Cubic Fr2AgBr6 from first principles

Fr2AgBr6 was built from Fr2AgF6 (Fm-3m; itself a constructed crystal) by replacing F by Br.

We optimised the atoms and lattice with plane-wave r2SCAN in VASP, keeping the symmetry. We then ran the hybrid HSE06 (VASP) on the result. For comparison we relaxed it with PBEsol (VASP) and the machine-learned potential PET-MAD-S 1.6.

Computing times, on virtual CPUs of a shared Intel Xeon server
Method | k-points | One run
r2SCAN (VASP) | 6×6×6 | 4.4 min on 4 CPUs
PBEsol (VASP) | 6×6×6 | 2.4 min on 2 CPUs
mBEEF (VASP) | 6×6×6 | 8.4 min on 2 CPUs
rSCAN (VASP) | 6×6×6 | 8 min on 2 CPUs
HSE06 (VASP) | 6×6×6 | 20 min on 16 CPUs
PET-MAD-S 1.6 | n/a | under 1 s on 1 CPU
One run is the wall time to compute the 9-atom cell from scratch, at fixed geometry with those k-points, plus any analysis of its bands, orbitals and charges, which differs between methods. HSE06 (VASP) takes its exact exchange from every second k-point along each axis.

The formation energy's elemental references include the Br2 molecule. HSE06 tends to make a metal's bands too wide and its moments too large, so a GGA is often nearer to measurement. The density of states is a broadened average over interpolated bands, and can be 20% or more from the value at the Fermi level itself.

The crystal is cubic (Fm-3m). Its primitive cell in extended XYZ format, in Å:
9
Lattice="0 5.4073 5.4073 5.4073 0 5.4073 5.4073 5.4073 0" pbc="T T T"
Br 2.61 5.407 5.407
Br 8.205 5.407 5.407
Br 5.407 2.61 5.407
Br 5.407 8.205 5.407
Br 5.407 5.407 2.61
Br 5.407 5.407 8.205
Ag 0 0 0
Fr 2.704 2.704 2.704
Fr 8.111 8.111 8.111

At 0 K, PET-MAD-S 1.6 finds a vibration that is very soft or unstable.

Method | Formation energy (eV/atom) | Volume per atom (Å³) | Bulk modulus (GPa) | Density of states at E_F (states/eV per atom)
r2SCAN | −1.098 | 35.13 | n/a | 0.44
HSE06 | n/a | n/a | n/a | 0.35
PBEsol | −0.978 | 32.67 | n/a | 0.37
PET-MAD-S 1.6 | −1.148 | 34.27 | 21 | n/a

It has no band gap in r2SCAN, and the states at the Fermi level are mainly Br p and Ag d. It has none in HSE06 either.